Relaxed structures: BaSnN2

In BaSnN2, every Sn atom was replaced by Zr, Mo or Hf. Each began in the structure of BaSnN2, and the atoms and the lattice relaxed within its symmetry.

BaSnN2 (P4/nmm), relaxed in MS-B86bl (VASP):
{"group": "P4/nmm", "origin": 2, "cell": {"a": 4.132, "c": 8.52}, "sites": [["Ba", "2c", 0.25, 0.25, 0.6513], ["N", "2a", 0.25, 0.75, 0], ["N", "2c", 0.25, 0.25, 0.3422], ["Sn", "2c", 0.25, 0.25, 0.102]]}

BaSnN2 (P4/nmm), relaxed in r2SCANh (our DFT code):
{"group": "P4/nmm", "origin": 2, "cell": {"a": 4.094, "c": 8.461}, "sites": [["Ba", "2c", 0.25, 0.25, 0.6513], ["N", "2a", 0.25, 0.75, 0], ["N", "2c", 0.25, 0.25, 0.3389], ["Sn", "2c", 0.25, 0.25, 0.1005]]}

BaZrN2 (P4/nmm), relaxed in MS-B86bl (VASP):
{"group": "P4/nmm", "origin": 2, "cell": {"a": 4.179, "c": 8.443}, "sites": [["Ba", "2c", 0.25, 0.25, 0.6516], ["N", "2a", 0.25, 0.75, 0], ["N", "2c", 0.25, 0.25, 0.3242], ["Zr", "2c", 0.25, 0.25, 0.0877]]}

BaMoN2 (P4/nmm), unstable to distortion according to a learned potential, relaxed in PBEsol (our DFT code):
{"group": "P4/nmm", "origin": 2, "cell": {"a": 3.995, "c": 7.993}, "sites": [["Ba", "2c", 0.25, 0.25, 0.6644], ["Mo", "2c", 0.25, 0.25, 0.0816], ["N", "2a", 0.25, 0.75, 0], ["N", "2c", 0.25, 0.25, 0.3098]]}

BaMoN2 (P4/nmm), unstable to distortion according to a learned potential, relaxed in MS-B86bl (VASP):
{"group": "P4/nmm", "origin": 2, "cell": {"a": 4.036, "c": 8.161}, "sites": [["Ba", "2c", 0.25, 0.25, 0.6687], ["Mo", "2c", 0.25, 0.25, 0.0885], ["N", "2a", 0.25, 0.75, 0], ["N", "2c", 0.25, 0.25, 0.311]]}

BaMoN2 (P4/nmm), unstable to distortion according to a learned potential, relaxed in HSE06 (our DFT code):
{"group": "P4/nmm", "origin": 2, "cell": {"a": 3.995, "c": 8.24}, "sites": [["Ba", "2c", 0.25, 0.25, 0.6724], ["Mo", "2c", 0.25, 0.25, 0.097], ["N", "2a", 0.25, 0.75, 0], ["N", "2c", 0.25, 0.25, 0.3135]]}

BaHfN2 (P4/nmm), relaxed in MS-B86bl (VASP):
{"group": "P4/nmm", "origin": 2, "cell": {"a": 4.132, "c": 8.434}, "sites": [["Ba", "2c", 0.25, 0.25, 0.6518], ["Hf", "2c", 0.25, 0.25, 0.0853], ["N", "2a", 0.25, 0.75, 0], ["N", "2c", 0.25, 0.25, 0.3202]]}

BaHfN2 (P4/nmm), relaxed in r2SCANh (our DFT code):
{"group": "P4/nmm", "origin": 2, "cell": {"a": 4.127, "c": 8.389}, "sites": [["Ba", "2c", 0.25, 0.25, 0.6512], ["Hf", "2c", 0.25, 0.25, 0.0858], ["N", "2a", 0.25, 0.75, 0], ["N", "2c", 0.25, 0.25, 0.321]]}

BaMoN2 (P4/nmm), held on the lattice of BaSnN2, relaxed in r2SCAN (our DFT code):
{"group": "P4/nmm", "origin": 2, "cell": {"a": 4.109, "c": 8.472}, "sites": [["Ba", "2c", 0.25, 0.25, 0.6752], ["Mo", "2c", 0.25, 0.25, 0.0846], ["N", "2a", 0.25, 0.75, 0], ["N", "2c", 0.25, 0.25, 0.2979]]}

BaMoN2 (P4/nmm), held on the lattice of BaSnN2, relaxed in PBEsol (our DFT code):
{"group": "P4/nmm", "origin": 2, "cell": {"a": 4.096, "c": 8.373}, "sites": [["Ba", "2c", 0.25, 0.25, 0.6745], ["Mo", "2c", 0.25, 0.25, 0.0774], ["N", "2a", 0.25, 0.75, 0], ["N", "2c", 0.25, 0.25, 0.2951]]}

BaMoN2 (P4/nmm), held on the lattice of BaSnN2, relaxed in MS-B86bl (VASP):
{"group": "P4/nmm", "origin": 2, "cell": {"a": 4.132, "c": 8.519}, "sites": [["Ba", "2c", 0.25, 0.25, 0.6797], ["Mo", "2c", 0.25, 0.25, 0.0849], ["N", "2a", 0.25, 0.75, 0], ["N", "2c", 0.25, 0.25, 0.2973]]}

BaMoN2 (P4/nmm), held on the lattice of BaSnN2, relaxed in HSE06 (our DFT code):
{"group": "P4/nmm", "origin": 2, "cell": {"a": 4.086, "c": 8.475}, "sites": [["Ba", "2c", 0.25, 0.25, 0.6827], ["Mo", "2c", 0.25, 0.25, 0.0942], ["N", "2a", 0.25, 0.75, 0], ["N", "2c", 0.25, 0.25, 0.3043]]}
